Relaxed structures from a DFT study of an O vacancy holding one H in amorphous In-Zn oxide (In:Zn = 5:1)

They can include metastable forms and reference structures, such as a clean host or a free molecule. Learned potentials proposed many of the starting structures, and made any amorphous part.

A periodic cell (HIn60O101Zn12, net moment 1 μB), relaxed in HSE06:
174
Lattice="13.3101 0 0 0 13.3101 0 0 0 13.3101" pbc="T T T"
O 4.466 7.287 0.046
O 11.12 9.223 0.045
O 12.084 12.691 0.116
In 2.519 8.707 0.193
In 12.763 10.521 0.375
O 6.693 0.271 0.488
O 2.783 12.587 0.469
In 5.651 2.116 0.583
In 9.848 2.454 0.553
Zn 11.476 7.148 0.563
O 3.598 2.07 0.673
O 0.406 1.925 0.771
O 8.032 8.789 0.784
In 7.732 5.019 0.89
In 5.721 8.778 0.886
O 9.681 11.963 0.921
In 0.037 3.94 1.068
In 3.546 5.635 1.174
O 7.602 3.004 1.374
O 1.161 10.005 1.413
In 2.084 0.958 1.488
O 2.091 7.117 1.542
O 3.91 9.486 1.724
In 9.504 10.091 1.69
O 11.249 3.478 1.866
In 8.058 13.033 1.894
O 9.142 5.967 2.031
In 2.992 11.285 2.062
In 11.372 12.834 2.065
O 9.866 1.042 2.154
O 11.856 10.825 2.33
O 11.924 6.736 2.455
H 4.543 7.022 2.646
O 7.798 11.154 2.675
O 5.366 1.844 2.782
O 0.846 4.685 2.837
In 8.102 7.636 2.775
O 1.328 12.446 2.753
O 4.227 4.779 2.935
O 6.292 8.673 2.933
In 0.717 6.768 2.988
In 10.669 5.004 3.181
O 9.738 8.778 3.192
O 2.049 1.923 3.433
In 7.425 2.721 3.439
In 0.338 10.49 3.412
O 4.505 11.84 3.492
O 12.204 0.471 3.709
In 3.837 8.307 3.679
O 7.539 0.673 3.765
In 10.885 2.093 3.834
In 3.908 2.97 3.769
In 5.899 5.676 3.89
In 6.392 10.524 4.041
O 2.288 9.864 4.09
In 5.385 0.267 4.178
O 9.26 3.449 4.162
O 13.2 8.503 4.157
In 11.223 7.968 4.305
In 0.841 0.129 4.501
In 0.795 3.432 4.497
O 12.062 3.737 4.565
O 2.176 6.912 4.628
O 6.203 3.785 4.709
O 7.583 6.792 4.656
O 10.638 6.048 4.981
O 9.716 11.71 5.071
O 4.77 9.573 5.16
O 13.15 11.579 5.25
O 4.84 6.809 5.267
O 6.407 12.253 5.436
O 4.594 1.729 5.522
O 2.675 3.753 5.493
In 3.413 11.169 5.482
O 2.599 13.052 5.499
O 10.161 1.085 5.55
In 8.339 13.243 5.641
In 1.411 8.428 5.751
O 0.588 1.795 5.901
Zn 6.252 8.019 5.879
O 7.272 9.715 5.939
In 11.386 12.602 5.88
O 10.138 8.453 6.032
Zn 9.279 2.932 6.206
In 3.453 5.578 6.205
Zn 11.724 4.947 6.295
In 8.922 6.52 6.298
In 2.662 1.622 6.416
In 9.265 10.279 6.508
O 7.726 1.745 6.698
In 5.972 2.905 6.686
O 1.986 10.161 6.746
O 13.1 8.321 7.107
Zn 13.274 10.516 7.08
O 8.162 4.616 7.163
O 10.884 3.383 7.26
O 5.031 4.617 7.342
O 13.302 5.18 7.349
In 6.307 11.061 7.275
Zn 12.383 1.981 7.407
O 7.213 7.277 7.488
O 11.332 10.755 7.469
O 4.383 11.759 7.476
O 8.246 11.991 7.493
O 2.69 6.851 7.601
O 11.975 0.118 7.675
O 10.441 6.383 7.804
In 11.087 8.43 7.985
O 2.949 1.152 8.339
In 0.682 6.842 8.398
In 6.536 5.529 8.538
O 9.192 9.401 8.525
O 5.757 1.699 8.634
Zn 7.728 1.355 8.667
In 9.702 4.601 8.686
In 2.556 10.539 8.692
O 0.118 2.448 8.996
O 0.434 10.973 9.016
In 4.521 13.265 8.989
Zn 12.897 4.256 9.088
In 7.384 8.438 9.239
In 11.981 12.062 9.245
O 4.253 9.502 9.251
O 6.74 10.419 9.286
In 3.635 7.558 9.423
O 1.704 8.495 9.354
In 8.636 11.384 9.569
O 8.671 2.86 9.668
O 5.731 7.141 9.843
O 8.601 0.186 9.901
In 1.767 1.757 9.88
O 11.965 8.448 9.907
O 8.329 5.632 9.951
O 11.137 3.955 10.069
O 0.269 5.737 10.13
O 3.112 12.029 10.052
Zn 5.058 2.685 10.224
O 5.821 4.455 10.231
In 10.232 1.873 10.616
O 10.618 11 10.577
O 5.641 12.656 10.65
O 11.546 0.266 10.749
In 0.418 9.309 10.676
O 3.257 2.765 10.795
In 4.872 10.661 10.9
O 3.156 6.301 10.991
O 8.501 8.596 11.069
In 7.607 3.916 11.194
In 10.563 8.876 11.324
O 1.235 0.538 11.436
Zn 8.556 6.725 11.604
In 7.242 0.203 11.731
In 5.091 5.947 11.716
O 6.404 2.221 11.804
O 0.207 10.984 11.837
O 8.304 11.592 11.763
In 11.117 4.813 11.917
In 1.211 6.069 11.911
In 2.095 11.986 11.912
O 3.044 10.108 12.016
O 10.426 6.809 12.188
In 10.244 12.403 12.186
O 9.27 1.015 12.402
In 12.833 1.045 12.378
O 11.473 2.634 12.385
O 0.823 8.065 12.352
Zn 7.774 9.869 12.411
O 7.09 5.848 12.465
O 5.897 9.842 12.461
Zn 3.181 3.327 12.593
O 9.175 4.115 12.684
O 4.8 4.415 13.23
O 12.622 5.483 13.153
O 1.903 4.642 13.304

A periodic cell (HIn60O101Zn12, charge -1), relaxed in r2SCAN:
174
Lattice="13.3101 0 0 0 13.3101 0 0 0 13.3101" pbc="T T T"
O 12.55 5.48 0.044
O 4.447 7.232 0.047
In 2.555 8.734 0.134
O 12.104 12.668 0.111
In 12.806 10.55 0.314
O 6.673 0.293 0.481
In 5.635 2.17 0.534
In 9.825 2.576 0.539
O 2.905 12.584 0.487
O 3.559 2.133 0.761
Zn 11.066 6.651 0.831
O 8.073 8.771 0.824
In 5.762 8.697 0.881
O 0.267 1.803 0.998
O 9.67 12.052 0.955
In 13.304 3.857 1.12
In 7.425 5.212 1.148
In 3.454 5.558 1.145
O 1.873 6.989 1.229
O 7.684 3.097 1.3
O 1.175 9.987 1.364
In 2.071 0.921 1.488
O 3.972 9.534 1.547
In 9.602 10.139 1.681
O 9.35 6.038 1.867
In 8.065 13.062 1.884
O 11.235 3.493 1.96
In 2.997 11.261 2.078
In 11.399 12.876 2.053
O 9.878 1.106 2.151
O 11.877 10.833 2.319
H 4.086 7.131 2.523
O 11.939 6.715 2.622
O 7.782 11.144 2.637
O 5.446 1.898 2.721
O 1.293 12.472 2.712
O 0.921 4.693 2.821
In 8.205 7.67 2.787
O 4.163 4.847 2.954
In 0.768 6.803 2.975
O 6.273 8.591 2.963
O 9.845 8.816 3.204
In 10.667 5.019 3.307
In 7.458 2.752 3.382
In 0.354 10.434 3.416
O 2.095 1.881 3.479
O 4.54 11.869 3.473
In 3.947 2.988 3.712
In 6.037 5.67 3.694
O 12.162 0.432 3.795
O 7.566 0.697 3.762
In 10.887 2.121 3.816
In 3.855 8.332 3.752
O 2.408 10.021 3.87
In 6.377 10.518 4.002
In 5.438 0.287 4.123
O 9.257 3.512 4.19
O 0.004 8.492 4.243
In 11.317 7.978 4.387
In 0.849 0.126 4.49
In 0.833 3.43 4.457
O 12.098 3.748 4.616
O 2.214 6.912 4.631
O 6.2 3.8 4.675
O 7.746 6.775 4.654
O 9.698 11.747 5.016
O 10.74 6.04 5.132
O 4.98 6.804 5.1
O 4.769 9.612 5.214
O 13.148 11.546 5.231
In 3.372 11.171 5.405
O 6.4 12.25 5.437
O 10.136 1.13 5.543
O 4.615 1.713 5.46
O 2.711 3.763 5.467
O 2.523 13.018 5.621
In 8.323 13.265 5.656
Zn 6.385 7.936 5.814
In 11.396 12.655 5.777
O 0.572 1.816 5.891
O 7.273 9.686 5.882
O 10.091 8.462 6.03
In 3.588 5.582 6.081
Zn 9.292 2.959 6.215
In 1.5 8.088 6.178
In 2.666 1.679 6.364
Zn 11.824 4.885 6.37
In 8.999 6.509 6.356
In 9.234 10.314 6.443
O 7.743 1.759 6.695
In 5.976 2.897 6.651
O 1.972 10.082 6.682
Zn 13.246 10.435 6.954
O 12.956 8.261 7.114
O 8.226 4.608 7.169
In 6.253 10.994 7.227
O 10.911 3.358 7.266
O 5.063 4.621 7.321
Zn 12.403 1.974 7.405
O 2.834 6.936 7.417
O 11.307 10.736 7.434
O 7.236 7.255 7.494
O 4.353 11.802 7.504
O 8.191 11.969 7.486
O 11.97 0.111 7.617
O 13.273 5.158 7.619
O 10.5 6.443 7.963
In 10.983 8.565 7.995
O 3.167 1.399 8.262
In 6.539 5.517 8.547
O 9.099 9.439 8.502
In 2.57 10.877 8.539
O 5.85 1.75 8.644
Zn 7.788 1.391 8.663
In 9.726 4.586 8.727
In 13.305 6.845 8.801
O 0.441 10.948 8.908
In 4.602 0.048 8.976
O 0.24 2.252 8.99
Zn 13.038 4.026 9.248
In 11.964 12.074 9.194
O 1.486 8.178 9.317
In 7.394 8.354 9.296
O 3.977 9.561 9.254
O 6.646 10.34 9.273
In 3.479 7.528 9.367
In 8.593 11.359 9.556
O 8.654 2.874 9.68
O 5.614 7.163 9.812
O 8.547 0.161 9.907
In 1.884 1.434 9.871
O 8.319 5.697 9.947
O 12.031 8.412 9.873
O 2.797 12.51 9.889
O 11.175 3.786 10.013
Zn 5.078 2.707 10.214
O 5.828 4.473 10.254
O 13.195 5.548 10.535
O 10.61 10.987 10.467
In 0.562 9.442 10.6
In 10.236 1.889 10.675
O 5.565 12.582 10.677
O 11.568 0.255 10.754
O 3.302 2.622 10.79
In 4.97 10.522 10.845
O 3.052 6.302 11.037
O 8.552 8.531 11.077
In 7.629 3.942 11.263
In 10.625 8.853 11.335
In 7.251 0.189 11.735
O 1.353 0.696 11.726
In 5.054 5.959 11.695
Zn 8.624 6.655 11.707
O 6.411 2.208 11.781
In 11.33 4.855 11.782
O 0.263 11.109 11.761
O 8.292 11.547 11.764
O 3.054 10.164 11.862
In 2.182 12.076 11.922
In 1.136 6.149 12.144
O 10.497 6.859 12.243
In 10.278 12.31 12.194
O 0.794 8.211 12.299
O 5.979 9.589 12.343
O 9.309 1.002 12.42
In 12.822 1.055 12.432
O 11.572 2.688 12.449
Zn 7.856 9.807 12.44
Zn 3.123 3.237 12.541
O 9.342 4.147 12.489
O 7.1 5.809 12.509
O 4.773 4.369 13.203
O 10.917 9.749 13.177
O 1.83 4.493 13.277

A periodic cell (HIn60O101Zn12, charge -1), relaxed in HSE06:
174
Lattice="13.3101 0 0 0 13.3101 0 0 0 13.3101" pbc="T T T"
O 12.548 5.458 0.029
O 4.458 7.24 0.048
O 12.085 12.688 0.104
In 2.529 8.75 0.172
In 12.777 10.582 0.322
O 6.69 0.297 0.482
In 5.647 2.157 0.537
In 9.826 2.573 0.538
O 2.857 12.59 0.479
O 3.586 2.097 0.708
Zn 11.06 6.632 0.826
O 8.072 8.783 0.814
O 0.331 1.864 0.93
In 5.741 8.714 0.896
O 9.666 12.044 0.947
In 0.013 3.893 1.137
In 7.405 5.213 1.155
In 3.473 5.604 1.16
O 7.678 3.109 1.311
O 1.943 7.059 1.371
O 1.146 10.017 1.354
In 2.087 0.943 1.487
O 3.955 9.548 1.564
In 9.569 10.136 1.663
O 9.333 6.025 1.873
In 8.068 13.062 1.883
O 11.237 3.483 1.957
In 11.379 12.874 2.047
O 9.876 1.102 2.14
In 2.986 11.281 2.073
O 11.878 10.861 2.318
O 11.926 6.683 2.624
H 4.24 7.152 2.565
O 5.436 1.901 2.724
O 7.787 11.168 2.657
O 1.308 12.507 2.711
In 8.205 7.667 2.781
O 0.895 4.713 2.852
O 6.318 8.625 2.945
O 4.155 4.85 2.955
In 0.745 6.818 3.018
O 9.845 8.81 3.17
In 10.662 5.006 3.303
In 7.457 2.758 3.38
In 0.339 10.432 3.411
O 2.117 1.914 3.461
O 4.542 11.887 3.456
In 3.962 3.003 3.722
In 6.021 5.683 3.694
O 12.162 0.437 3.773
O 7.562 0.709 3.755
In 10.889 2.114 3.812
In 3.797 8.334 3.753
O 2.384 10.049 3.855
In 6.364 10.524 3.993
In 5.439 0.291 4.112
O 9.264 3.493 4.18
O 13.259 8.504 4.206
In 11.288 7.97 4.368
In 0.846 0.119 4.485
In 0.851 3.423 4.457
O 12.112 3.726 4.61
O 6.202 3.802 4.664
O 7.75 6.782 4.653
O 2.202 6.974 4.667
O 9.694 11.745 5.05
O 10.731 6.034 5.122
O 4.982 6.789 5.119
O 4.745 9.62 5.167
O 13.144 11.558 5.225
In 3.36 11.166 5.388
O 6.401 12.261 5.422
O 10.137 1.115 5.529
O 4.619 1.715 5.455
O 2.722 3.771 5.483
O 2.533 13.014 5.593
In 8.32 13.267 5.645
Zn 6.399 7.927 5.806
In 11.393 12.646 5.777
O 0.602 1.802 5.871
O 7.245 9.7 5.89
O 10.086 8.467 6.024
In 3.627 5.564 6.112
Zn 9.301 2.952 6.215
Zn 11.826 4.864 6.349
In 1.536 8.066 6.278
In 2.68 1.657 6.358
In 9.007 6.51 6.357
In 9.211 10.309 6.446
In 5.982 2.882 6.64
O 7.742 1.758 6.697
O 1.986 10.079 6.695
Zn 13.248 10.434 6.955
O 12.966 8.269 7.124
O 8.261 4.619 7.169
In 6.26 11.024 7.222
O 10.923 3.349 7.268
O 5.108 4.603 7.331
Zn 12.415 1.942 7.408
O 2.896 6.924 7.438
O 11.31 10.722 7.444
O 7.25 7.25 7.502
O 4.362 11.794 7.517
O 8.184 11.972 7.48
O 11.977 0.08 7.612
O 13.26 5.187 7.607
O 10.5 6.466 7.976
In 10.973 8.585 7.988
O 3.145 1.351 8.256
O 9.088 9.454 8.493
In 2.575 10.884 8.543
O 5.825 1.734 8.644
In 6.561 5.521 8.563
Zn 7.77 1.394 8.676
In 9.738 4.586 8.722
In 13.233 6.844 8.811
O 0.447 10.934 8.924
In 4.595 0.032 8.992
O 0.261 2.269 8.966
Zn 13.028 4.032 9.215
In 11.962 12.055 9.198
O 1.465 8.113 9.329
In 7.377 8.378 9.278
O 3.932 9.554 9.309
O 6.629 10.345 9.263
In 3.484 7.52 9.387
In 8.573 11.361 9.559
O 8.676 2.855 9.683
O 5.632 7.165 9.812
O 8.486 0.136 9.916
In 1.886 1.461 9.866
O 8.329 5.654 9.945
O 12.011 8.423 9.882
O 2.816 12.479 9.901
O 11.175 3.803 10.015
Zn 5.067 2.723 10.213
O 5.847 4.475 10.262
O 13.195 5.538 10.524
O 10.593 10.996 10.469
In 0.572 9.403 10.606
O 11.543 0.256 10.739
In 10.246 1.91 10.7
O 5.547 12.571 10.693
O 3.283 2.647 10.791
In 4.94 10.528 10.874
O 3.097 6.258 11.011
O 8.549 8.519 11.052
In 7.638 3.92 11.259
In 10.61 8.856 11.344
O 1.298 0.647 11.65
In 7.234 0.178 11.734
In 5.081 5.956 11.709
Zn 8.626 6.641 11.681
O 6.409 2.205 11.788
In 11.329 4.847 11.784
O 0.26 11.052 11.77
O 8.288 11.541 11.765
O 3.051 10.176 11.908
In 2.156 12.062 11.917
In 1.185 6.116 12.061
O 10.497 6.846 12.23
In 10.254 12.334 12.178
O 0.869 8.147 12.283
O 9.301 1.004 12.416
In 12.82 1.058 12.427
O 11.557 2.663 12.43
O 5.957 9.607 12.363
Zn 7.834 9.791 12.417
O 9.352 4.111 12.468
O 7.119 5.785 12.513
Zn 3.146 3.278 12.554
O 4.777 4.395 13.221
O 10.927 9.718 13.187
O 1.859 4.561 13.298

A periodic cell (HIn60O101Zn12, charge +1), relaxed in r2SCAN:
174
Lattice="13.3101 0 0 0 13.3101 0 0 0 13.3101" pbc="T T T"
O 12.399 5.484 0.12
O 12.102 12.689 0.123
In 2.6 8.799 0.192
In 12.837 10.598 0.311
O 6.649 0.174 0.48
In 5.624 2.021 0.533
O 2.958 12.613 0.509
In 9.782 2.508 0.557
In 5.802 8.36 0.62
O 3.554 2.181 0.709
Zn 11.047 6.683 0.855
O 8.118 8.852 0.857
O 0.307 1.879 0.968
In 7.689 5.067 0.958
In 3.218 5.641 0.956
O 9.654 12.028 0.975
In 13.225 3.901 1.086
O 7.652 2.928 1.299
O 1.222 10.025 1.343
In 2.093 0.946 1.49
O 4.158 9.459 1.64
In 9.696 10.113 1.679
H 4.862 4.365 1.842
O 9.379 6.076 1.894
In 8.041 13.011 1.916
O 11.169 3.468 1.991
O 2.408 7.305 1.969
In 3.066 11.241 2.057
In 11.393 12.864 2.08
O 9.862 1.055 2.181
O 11.905 10.825 2.314
O 4.348 4.776 2.576
O 6.061 7.678 2.576
O 5.38 1.909 2.73
O 1.024 4.702 2.713
O 11.96 6.719 2.692
In 8.221 7.701 2.718
O 7.732 11.066 2.668
O 1.327 12.473 2.705
In 0.741 6.776 3.111
O 9.845 8.833 3.25
In 10.654 5.026 3.336
In 7.427 2.78 3.389
In 0.381 10.441 3.414
O 2.149 1.897 3.473
In 3.786 8.239 3.514
O 4.525 11.902 3.509
In 6.236 5.707 3.67
O 12.175 0.446 3.803
O 7.527 0.71 3.756
In 10.873 2.121 3.816
In 3.986 3.038 3.802
O 2.416 9.996 3.827
In 6.348 10.634 4.056
In 5.399 0.331 4.158
O 9.235 3.52 4.221
O 0.009 8.517 4.314
In 0.867 3.422 4.382
In 11.317 7.988 4.429
In 0.862 0.11 4.483
O 12.14 3.772 4.561
O 6.067 3.809 4.658
O 2.212 6.861 4.685
O 7.767 6.905 4.66
O 4.916 6.775 4.896
O 4.816 9.506 4.976
O 9.694 11.785 4.993
O 10.732 6.041 5.181
O 13.146 11.544 5.225
O 2.745 3.832 5.392
In 3.388 11.116 5.36
O 4.586 1.716 5.522
O 6.382 12.316 5.472
In 8.334 0.01 5.643
O 10.158 1.155 5.573
O 2.519 12.975 5.638
Zn 6.291 7.976 5.764
In 11.402 12.662 5.793
O 0.587 1.839 5.863
O 7.225 9.744 5.897
In 3.608 5.637 6.087
O 10.107 8.496 6.076
Zn 9.294 2.998 6.234
In 1.49 8.115 6.16
Zn 11.873 4.818 6.305
In 2.636 1.64 6.378
In 9.018 6.6 6.388
In 9.204 10.348 6.398
O 7.724 1.819 6.673
In 5.923 2.906 6.696
O 2.006 10.096 6.669
Zn 13.258 10.454 6.935
O 8.287 4.712 7.193
O 12.983 8.319 7.171
O 10.927 3.368 7.278
O 5.089 4.687 7.33
O 2.941 7.097 7.343
In 6.293 11.095 7.273
Zn 12.413 1.956 7.388
O 11.312 10.782 7.435
O 7.214 7.314 7.458
O 4.352 11.808 7.508
O 8.22 12.038 7.481
O 12.031 0.089 7.628
O 13.285 5.098 7.578
In 10.977 8.706 8.046
O 10.617 6.536 8.096
O 3.163 1.445 8.277
O 9.055 9.509 8.465
In 2.564 10.972 8.504
Zn 7.779 1.346 8.614
In 6.585 5.557 8.552
O 5.848 1.769 8.657
In 9.774 4.634 8.733
In 13.025 6.787 8.732
O 0.464 10.854 8.922
In 4.586 0.078 8.993
O 0.199 2.211 9.011
Zn 12.98 3.976 9.218
In 12.014 12.055 9.22
In 3.509 7.503 9.29
In 7.359 8.427 9.28
O 6.604 10.396 9.277
O 3.799 9.562 9.355
O 8.682 2.836 9.589
O 1.392 7.716 9.628
In 8.62 11.373 9.558
O 5.66 7.184 9.784
O 8.555 0.168 9.899
In 1.863 1.436 9.888
O 12.032 8.461 9.915
O 2.765 12.562 9.892
O 8.332 5.636 10.036
O 11.112 3.759 10.072
Zn 5.031 2.737 10.21
O 5.903 4.457 10.273
O 13.051 5.488 10.497
O 10.619 10.997 10.475
In 10.23 1.812 10.602
In 0.625 9.343 10.613
O 3.24 5.992 10.712
O 5.533 12.586 10.685
O 11.593 0.243 10.775
O 3.267 2.647 10.792
In 4.944 10.528 10.856
O 8.554 8.586 11.036
In 7.672 3.783 11.161
In 10.612 8.843 11.366
In 1.354 6.199 11.579
In 7.235 0.148 11.728
O 1.317 0.698 11.748
In 5.116 5.948 11.653
Zn 8.509 6.716 11.715
O 0.309 11.034 11.743
O 6.38 2.158 11.778
In 11.3 4.899 11.798
O 8.294 11.549 11.757
In 2.183 12.106 11.944
O 3.121 10.247 11.982
O 10.41 6.854 12.247
O 6.005 9.456 12.222
In 10.277 12.306 12.209
O 9.284 0.999 12.39
O 0.962 8.084 12.383
In 12.791 1.107 12.452
O 11.47 2.717 12.485
Zn 3.122 3.311 12.526
Zn 7.852 9.83 12.458
O 9.068 4.25 12.671
O 6.923 6.406 12.805
O 1.752 4.691 13.095
O 4.119 7.252 13.143
O 4.744 4.455 13.211
O 10.977 9.725 13.197

A periodic cell (HIn60O101Zn12, charge +1), relaxed in HSE06:
174
Lattice="13.3101 0 0 0 13.3101 0 0 0 13.3101" pbc="T T T"
O 12.393 5.436 0.109
O 12.083 12.683 0.116
In 2.605 8.838 0.195
In 12.839 10.608 0.306
O 6.677 0.151 0.473
In 5.652 1.969 0.546
O 2.906 12.652 0.537
In 9.805 2.478 0.562
O 3.606 2.174 0.676
Zn 11.057 6.647 0.844
In 5.754 8.661 0.775
O 8.129 8.819 0.822
O 0.363 1.921 0.903
In 3.264 5.734 0.937
In 7.702 5.051 1.013
O 9.645 11.988 0.979
In 13.264 3.918 1.113
O 7.656 2.928 1.312
O 1.202 10.034 1.352
In 2.115 1.003 1.499
In 9.709 10.07 1.633
O 4.072 9.537 1.712
H 4.806 4.349 1.8
O 9.41 6.061 1.899
In 8.034 12.963 1.924
O 11.197 3.43 1.999
O 2.409 7.328 1.991
In 2.991 11.302 2.094
In 11.376 12.843 2.073
O 9.858 1.027 2.171
O 11.899 10.823 2.3
O 4.322 4.758 2.549
O 7.647 11.034 2.638
O 5.379 1.882 2.738
O 11.974 6.693 2.69
In 8.226 7.679 2.71
O 6.108 7.947 2.681
O 1.285 12.51 2.715
O 0.981 4.726 2.766
In 0.743 6.798 3.134
O 9.845 8.816 3.212
In 10.687 4.995 3.329
In 7.432 2.747 3.388
In 0.339 10.434 3.427
O 2.171 1.937 3.459
O 4.49 11.913 3.526
In 6.24 5.713 3.594
In 3.725 8.284 3.57
O 12.152 0.426 3.792
O 7.524 0.684 3.754
In 10.868 2.097 3.812
In 4.01 3.047 3.801
O 2.361 10.036 3.856
In 6.297 10.6 4.051
In 5.397 0.316 4.16
O 9.241 3.491 4.195
O 13.274 8.517 4.295
In 0.882 3.424 4.397
In 11.294 7.964 4.405
In 0.832 0.101 4.498
O 12.147 3.734 4.572
O 6.081 3.809 4.617
O 7.775 6.867 4.648
O 2.204 6.93 4.715
O 4.915 6.761 4.832
O 4.756 9.529 5.011
O 9.663 11.765 5.02
O 10.732 6.024 5.161
O 13.121 11.549 5.228
O 2.768 3.856 5.382
In 3.354 11.124 5.378
O 4.592 1.717 5.515
O 6.372 12.297 5.464
O 10.133 1.125 5.554
O 2.503 12.977 5.628
Zn 6.319 7.931 5.727
In 8.311 13.306 5.658
O 0.62 1.832 5.846
In 11.369 12.638 5.792
O 7.19 9.726 5.886
In 3.643 5.646 6.072
O 10.088 8.478 6.056
Zn 9.299 2.981 6.222
In 1.505 8.106 6.246
Zn 11.866 4.799 6.31
In 2.652 1.623 6.371
In 9.023 6.566 6.371
In 9.168 10.317 6.393
O 7.717 1.813 6.685
In 5.934 2.905 6.671
O 2.001 10.097 6.708
Zn 13.248 10.458 6.947
O 8.316 4.692 7.173
O 12.98 8.316 7.174
O 10.927 3.344 7.281
O 5.13 4.689 7.286
In 6.276 11.077 7.261
Zn 12.423 1.932 7.404
O 3.001 7.092 7.351
O 7.226 7.289 7.445
O 11.299 10.767 7.435
O 4.355 11.797 7.531
O 8.193 12.004 7.474
O 12.023 0.068 7.606
O 13.28 5.111 7.578
In 10.964 8.697 8.019
O 10.64 6.528 8.083
O 3.147 1.397 8.267
In 6.589 5.553 8.549
O 9.05 9.505 8.456
In 2.557 10.987 8.53
Zn 7.758 1.423 8.667
O 5.819 1.773 8.651
In 9.771 4.612 8.73
In 12.982 6.774 8.742
O 0.451 10.882 8.936
In 4.594 0.073 8.996
O 0.236 2.226 8.99
Zn 12.983 3.981 9.213
In 7.365 8.415 9.249
In 11.985 12.06 9.209
In 3.495 7.53 9.307
O 6.592 10.37 9.265
O 3.736 9.581 9.448
In 8.599 11.38 9.547
O 1.364 7.731 9.57
O 8.657 2.871 9.692
O 5.658 7.204 9.769
O 8.528 0.168 9.89
In 1.88 1.457 9.888
O 8.348 5.659 9.945
O 12.01 8.469 9.9
O 2.803 12.549 9.914
O 11.12 3.76 10.062
Zn 5.047 2.754 10.23
O 5.886 4.479 10.242
O 13.056 5.487 10.507
O 10.606 11 10.467
In 0.594 9.331 10.579
In 10.212 1.837 10.653
O 5.562 12.592 10.674
O 11.56 0.241 10.756
O 3.266 2.663 10.798
O 3.235 6.099 10.783
In 4.961 10.551 10.877
O 8.564 8.563 11.01
In 7.64 3.915 11.25
In 10.614 8.846 11.354
In 1.33 6.19 11.601
Zn 8.59 6.695 11.643
In 7.25 0.17 11.718
O 1.287 0.657 11.688
In 5.126 5.994 11.654
O 8.297 11.546 11.736
O 6.399 2.194 11.817
In 11.281 4.844 11.815
O 0.364 10.987 11.763
In 2.2 12.111 11.956
O 3.222 10.323 12.1
O 10.456 6.852 12.222
In 10.262 12.313 12.194
O 6.019 9.501 12.266
O 9.281 0.963 12.407
In 12.8 1.081 12.439
O 1.025 8.095 12.352
Zn 7.877 9.809 12.417
O 11.471 2.648 12.456
Zn 3.145 3.359 12.536
O 7.079 5.907 12.533
O 9.198 4.173 12.678
O 1.768 4.749 13.138
O 4.679 4.54 13.189
O 4.255 7.352 13.225
O 11.003 9.705 13.182
